Relaxed structures from a DFT study of CHC adsorbed on Ni/Si-terminated NiSi(111) precovered with 13.0 Si per nm²

They can include metastable forms and reference structures, such as a clean host or a free molecule. Learned potentials proposed many of the starting structures, and made any amorphous part.

A slab (C2HNi42Si63), relaxed in rev-vdW-DF2 with the first 51 atoms held:
108
Lattice="12.2077 0 0 -3.6401 9.4845 0 0 0 25" pbc="T T F"
Si 10.925 0.632 6
Si 5.643 3.794 6
Si 0.36 6.955 6
Ni 10.224 2.833 6.214
Ni 4.942 5.995 6.214
Ni -0.341 9.156 6.214
Si 5.426 0.475 6.349
Si 0.144 3.637 6.349
Si 7.069 6.798 6.349
Si 1.746 1.488 6.425
Si 8.671 4.65 6.425
Si 3.389 7.811 6.425
Ni 3.874 2.291 6.56
Ni -1.409 5.453 6.56
Ni 5.516 8.614 6.56
Si 8.455 1.331 6.774
Si 3.172 4.492 6.774
Si -2.11 7.654 6.774
Ni 6.365 2.25 7.511
Ni 1.083 5.412 7.511
Ni 8.008 8.573 7.511
Ni -0.119 1.743 7.78
Ni 6.806 4.905 7.78
Ni 1.523 8.066 7.78
Si 9.998 2.662 8.517
Si 4.716 5.824 8.517
Si -0.567 8.985 8.517
Ni 2.372 1.702 8.731
Ni 9.297 4.863 8.731
Ni 4.015 8.025 8.731
Si 6.102 0.357 8.942
Si 4.499 2.505 8.866
Si 0.82 3.518 8.942
Si -0.783 5.667 8.866
Si 7.745 6.68 8.942
Si 6.142 8.828 8.866
Ni 8.229 1.16 9.077
Ni 2.947 4.321 9.077
Ni -2.336 7.483 9.077
Si 0.603 0.2 9.291
Si 7.528 3.361 9.291
Si 2.246 6.522 9.291
Ni 10.721 1.119 10.028
Ni 5.438 4.28 10.028
Ni 0.156 7.441 10.028
Ni 4.236 0.612 10.296
Ni -1.046 3.773 10.296
Ni 5.879 6.934 10.296
Si 2.147 1.531 11.033
Si 9.072 4.692 11.033
Si 3.789 7.854 11.033
Ni 6.69 0.576 11.289
Si 8.835 1.342 11.343
Ni 1.413 3.752 11.261
Ni 8.33 6.9 11.299
Si -1.731 7.661 11.348
Si 3.562 4.512 11.36
Si 5.182 2.391 11.486
Si -0.106 5.549 11.494
Si 6.833 8.716 11.463
Ni 0.392 0.012 11.63
Si -0.291 2.227 11.743
Ni 7.306 3.166 11.652
Ni 2.025 6.335 11.665
Si 6.62 5.382 11.764
Si 1.343 8.547 11.771
Ni 9.795 3.104 12.503
Ni -0.766 9.431 12.508
Ni 4.494 6.265 12.58
Ni 3.295 2.605 12.77
Ni -1.993 5.772 12.796
Ni 4.943 8.923 12.784
Si 1.277 3.405 13.643
Si 6.572 0.178 13.684
Si 8.215 6.512 13.758
Ni 7.523 8.839 13.823
Si 9.505 1.179 13.852
Ni 5.798 2.427 13.935
Si 4.204 4.307 13.926
Si -1.087 7.517 13.871
Si 1.179 0.31 14.013
Ni -0.54 1.921 13.964
Ni 6.4 4.982 13.975
Ni 0.493 5.657 13.961
Si 2.767 6.61 14.049
Ni 1.082 8.211 14.016
Si 8.092 3.353 14.057
Si 5.724 7.352 14.205
Si 3.898 1.007 14.303
Si -1.408 4.164 14.315
Si 6.454 1.405 15.93
Si 0.614 2.236 15.928
Si 1.068 4.551 15.927
Si 8.136 8.004 15.906
Si 10.924 0.759 15.978
Si 5.602 3.682 16.032
Si 7.414 5.248 16.02
C 5.586 7.286 16.033
Si 2.139 8.6 16.03
Si 8.785 1.802 16.093
Si 0.316 6.95 16.06
Si -1.753 8.185 16.072
Si 3.409 4.687 16.2
Si 2.574 0.951 16.3
Si 9.431 4.058 16.294
Si 3.823 6.981 16.313
C 6.812 6.939 16.774
H 6.792 6.97 17.873

A slab (C2HNi42Si63), relaxed in rev-vdW-DF2 with the first 51 atoms held:
108
Lattice="12.2077 0 0 -3.6401 9.4845 0 0 0 25" pbc="T T F"
Si 10.925 0.632 6
Si 5.643 3.794 6
Si 0.36 6.955 6
Ni 10.224 2.833 6.214
Ni 4.942 5.995 6.214
Ni -0.341 9.156 6.214
Si 5.426 0.475 6.349
Si 0.144 3.637 6.349
Si 7.069 6.798 6.349
Si 1.746 1.488 6.425
Si 8.671 4.65 6.425
Si 3.389 7.811 6.425
Ni 3.874 2.291 6.56
Ni -1.409 5.453 6.56
Ni 5.516 8.614 6.56
Si 8.455 1.331 6.774
Si 3.172 4.492 6.774
Si -2.11 7.654 6.774
Ni 6.365 2.25 7.511
Ni 1.083 5.412 7.511
Ni 8.008 8.573 7.511
Ni -0.119 1.743 7.78
Ni 6.806 4.905 7.78
Ni 1.523 8.066 7.78
Si 9.998 2.662 8.517
Si 4.716 5.824 8.517
Si -0.567 8.985 8.517
Ni 2.372 1.702 8.731
Ni 9.297 4.863 8.731
Ni 4.015 8.025 8.731
Si 6.102 0.357 8.942
Si 4.499 2.505 8.866
Si 0.82 3.518 8.942
Si -0.783 5.667 8.866
Si 7.745 6.68 8.942
Si 6.142 8.828 8.866
Ni 8.229 1.16 9.077
Ni 2.947 4.321 9.077
Ni -2.336 7.483 9.077
Si 0.603 0.2 9.291
Si 7.528 3.361 9.291
Si 2.246 6.522 9.291
Ni 10.721 1.119 10.028
Ni 5.438 4.28 10.028
Ni 0.156 7.441 10.028
Ni 4.236 0.612 10.296
Ni -1.046 3.773 10.296
Ni 5.879 6.934 10.296
Si 2.147 1.531 11.033
Si 9.072 4.692 11.033
Si 3.789 7.854 11.033
Ni 6.688 0.577 11.297
Ni 1.408 3.735 11.281
Si 3.56 4.499 11.347
Ni 8.319 6.902 11.263
Si -1.737 7.64 11.341
Si 8.828 1.347 11.359
Si 5.198 2.385 11.49
Si -0.089 5.546 11.477
Si 6.784 8.71 11.488
Ni 2.029 6.324 11.648
Ni -3.285 9.477 11.621
Ni 7.307 3.175 11.654
Si -0.299 2.218 11.786
Si 6.623 5.385 11.763
Si 1.352 8.545 11.79
Ni 9.803 3.112 12.511
Ni 4.511 6.266 12.507
Ni -0.785 9.401 12.48
Ni 3.308 2.605 12.76
Ni -1.973 5.752 12.764
Ni 4.904 8.952 12.817
Si 1.31 3.348 13.68
Si 8.219 6.563 13.652
Si 6.543 0.234 13.825
Si 1.062 0.177 13.886
Si 9.508 1.198 13.884
Si 4.225 4.335 13.878
Si -1.031 7.457 13.861
Ni 7.396 8.805 13.925
Ni 5.812 2.495 13.966
Si 8.098 3.437 14.031
Ni 6.392 5.084 14
Ni 0.564 5.604 13.961
Si 2.802 6.57 14.036
Ni 1.102 8.214 14.038
Ni -0.502 1.868 14.052
Si 3.895 0.981 14.23
Si -1.344 4.163 14.291
Si 5.521 7.338 14.31
Si 7.631 5.44 15.915
Si 8.048 7.784 15.917
Si 0.741 2.174 15.995
Si 5.726 3.938 16.04
Si 1.215 4.52 15.959
Si -1.806 8.021 16.049
Si 10.974 0.682 16.081
Si 6.58 1.664 16.062
Si 8.899 1.887 16.099
Si 3.546 4.938 16.119
Si 0.281 6.789 16.069
Si 4.053 7.219 16.2
Si 2.034 8.401 16.157
Si 2.618 0.731 16.261
Si 9.574 4.135 16.301
C 5.404 0.554 17.005
C 4.188 1.169 17.204
H 4.205 2.233 17.505
